Relaxed surfaces of TbNbRu2 (P4/mmm)

Miller indices refer to the conventional cell with roughly a = 3.2 Å, c = 6.8 Å. A slab's termination, or an adsorbate's site, needn't be the most stable one. Unless it was free, the lattice is the bulk crystal's, which may come from another functional.

A (001) slab (4 Nb, 8 Ru and 4 Tb atoms), relaxed in RPBE:
16
Lattice="4.606 0 0 0 4.606 0 0 0 29.1692" pbc="T T F"
Tb 0 0 7.923
Ru 2.303 0 9.669
Ru 0 2.303 9.669
Nb 2.303 2.303 11.015
Nb 0 0 11.188
Ru 2.303 0 12.644
Ru 0 2.303 12.644
Tb 2.303 2.303 14.511
Tb 0 0 14.658
Ru 2.303 0 16.525
Ru 0 2.303 16.525
Nb 2.303 2.303 17.981
Nb 0 0 18.154
Ru 2.303 0 19.5
Ru 0 2.303 19.5
Tb 2.303 2.303 21.247

A (001) slab with H added as an adsorbate (1 H, 8 Nb, 16 Ru and 8 Tb atoms), relaxed in RPBE with the first 26 atoms held:
33
Lattice="4.606 4.606 0 -4.606 4.606 0 0 0 29.1692" pbc="T T F"
Tb 0 0 6.673
Tb 0 4.606 6.673
Ru 0 2.303 8.419
Ru -2.303 4.606 8.419
Ru 2.303 4.606 8.419
Ru 0 6.909 8.419
Nb -2.303 2.303 9.765
Nb 2.303 2.303 9.765
Nb 0 0 9.938
Nb 0 4.606 9.938
Ru 0 2.303 11.394
Ru -2.303 4.606 11.394
Ru 2.303 4.606 11.394
Ru 0 6.909 11.394
Tb -2.303 2.303 13.261
Tb 2.303 2.303 13.261
Tb 0 0 13.408
Tb 0 4.606 13.408
Ru 0 2.303 15.275
Ru -2.303 4.606 15.275
Ru 2.303 4.606 15.275
Ru 0 6.909 15.275
Nb -2.303 2.303 16.731
Nb 2.303 2.303 16.731
Nb 0 0 16.904
Nb 0 4.606 16.904
Ru -2.303 4.606 18.249
Ru 2.303 4.606 18.249
Ru 0 6.909 18.244
Ru 0 2.303 18.279
H 0 2.304 20.005
Tb -2.206 6.909 20.017
Tb 2.206 6.909 20.017

A (001) slab with H added as an adsorbate (1 H, 8 Nb, 16 Ru and 8 Tb atoms), relaxed in RPBE with the first 26 atoms held:
33
Lattice="4.606 4.606 0 -4.606 4.606 0 0 0 29.1692" pbc="T T F"
Tb 0 0 6.673
Tb 0 4.606 6.673
Ru 0 2.303 8.419
Ru -2.303 4.606 8.419
Ru 2.303 4.606 8.419
Ru 0 6.909 8.419
Nb -2.303 2.303 9.765
Nb 2.303 2.303 9.765
Nb 0 0 9.938
Nb 0 4.606 9.938
Ru 0 2.303 11.394
Ru -2.303 4.606 11.394
Ru 2.303 4.606 11.394
Ru 0 6.909 11.394
Tb -2.303 2.303 13.261
Tb 2.303 2.303 13.261
Tb 0 0 13.408
Tb 0 4.606 13.408
Ru 0 2.303 15.275
Ru -2.303 4.606 15.275
Ru 2.303 4.606 15.275
Ru 0 6.909 15.275
Nb -2.303 2.303 16.731
Nb 2.303 2.303 16.731
Nb 0 0 16.904
Nb 0 4.606 16.904
Ru -0.023 2.252 18.297
Ru -2.31 4.613 18.251
Ru 2.354 4.628 18.297
Ru -0.007 6.916 18.251
H -0.883 0.883 19.293
Tb -2.285 6.891 20.019
Tb -2.425 2.425 20.054
